Relaxed crystal structures

KCo2Te2 (Cmmm), relaxed in r2SCAN+rVV10:
{"group": "Cmmm", "cell": {"a": 5.642, "b": 15.447, "c": 5.64}, "sites": [["K", "2a", 0, 0, 0], ["K", "2c", 0.5, 0, 0.5], ["Co", "8m", 0.25, 0.25, 0.2276], ["Te", "4i", 0, 0.3627, 0], ["Te", "4j", 0, 0.1487, 0.5]]}

Co2TeSe (P-6m2), relaxed in r2SCAN+rVV10:
{"group": "P-6m2", "cell": {"a": 3.878, "c": 5.239}, "sites": [["Co", "2g", 0, 0, 0.236], ["Se", "1c", "1/3", "2/3", 0], ["Te", "1f", "2/3", "1/3", 0.5]]}

Co4Te3Se (Pmm2), relaxed in r2SCAN+rVV10:
{"group": "Pmm2", "cell": {"a": 3.918, "b": 5.252, "c": 6.838}, "sites": [["Co", "2g", 0, 0.2477, 0.015], ["Co", "2h", 0.5, 0.2442, 0.5023], ["Se", "1a", 0, 0, 0.3375], ["Te", "1c", 0.5, 0, 0.8407], ["Te", "1b", 0, 0.5, 0.6752], ["Te", "1d", 0.5, 0.5, 0.1783]]}

Co3Te2Se2 (C2/m), relaxed in r2SCAN+rVV10:
{"group": "I2/m", "cell": {"a": 6.473, "b": 3.689, "c": 10.606, "beta": 92.89}, "sites": [["Co", "2a", 0, 0, 0], ["Co", "4i", 0.0069, 0, 0.2518], ["Se", "4i", 0.3385, 0, 0.3661], ["Te", "4i", 0.3441, 0, 0.8719]]}

Co2TeSe (Pmmn), relaxed in r2SCAN+rVV10:
{"group": "Pmmn", "origin": 2, "cell": {"a": 3.853, "b": 5.237, "c": 6.658}, "sites": [["Co", "4e", 0.25, -0.0038, 0.2347], ["Se", "2a", 0.25, 0.25, 0.9217], ["Te", "2b", 0.25, 0.75, 0.5846]]}

Co2TeS (Pmmn), relaxed in r2SCAN+rVV10:
{"group": "Pmmn", "origin": 2, "cell": {"a": 3.798, "b": 5.233, "c": 6.4}, "sites": [["Co", "4e", 0.25, -0.0143, 0.2203], ["S", "2a", 0.25, 0.25, 0.9283], ["Te", "2b", 0.25, 0.75, 0.5875]]}

Co2TeSe (P-6m2), relaxed in r2SCAN+rVV10:
{"group": "P-6m2", "cell": {"a": 7.8, "c": 5.183}, "sites": [["Co", "2g", 0, 0, 0.239], ["Co", "6n", 0.4918, 0.5082, 0.2481], ["Se", "3j", 0.1693, 0.8307, 0], ["Se", "1d", "1/3", "2/3", 0.5], ["Te", "1e", "2/3", "1/3", 0], ["Te", "3k", 0.8352, 0.1648, 0.5]]}

Co2TeSe (P4mm), relaxed in r2SCAN+rVV10:
{"group": "P4mm", "cell": {"a": 3.732, "c": 5.763}, "sites": [["Co", "2c", 0.5, 0, 0.5], ["Se", "1a", 0, 0, 0.254], ["Te", "1b", 0.5, 0.5, 0.7925]]}
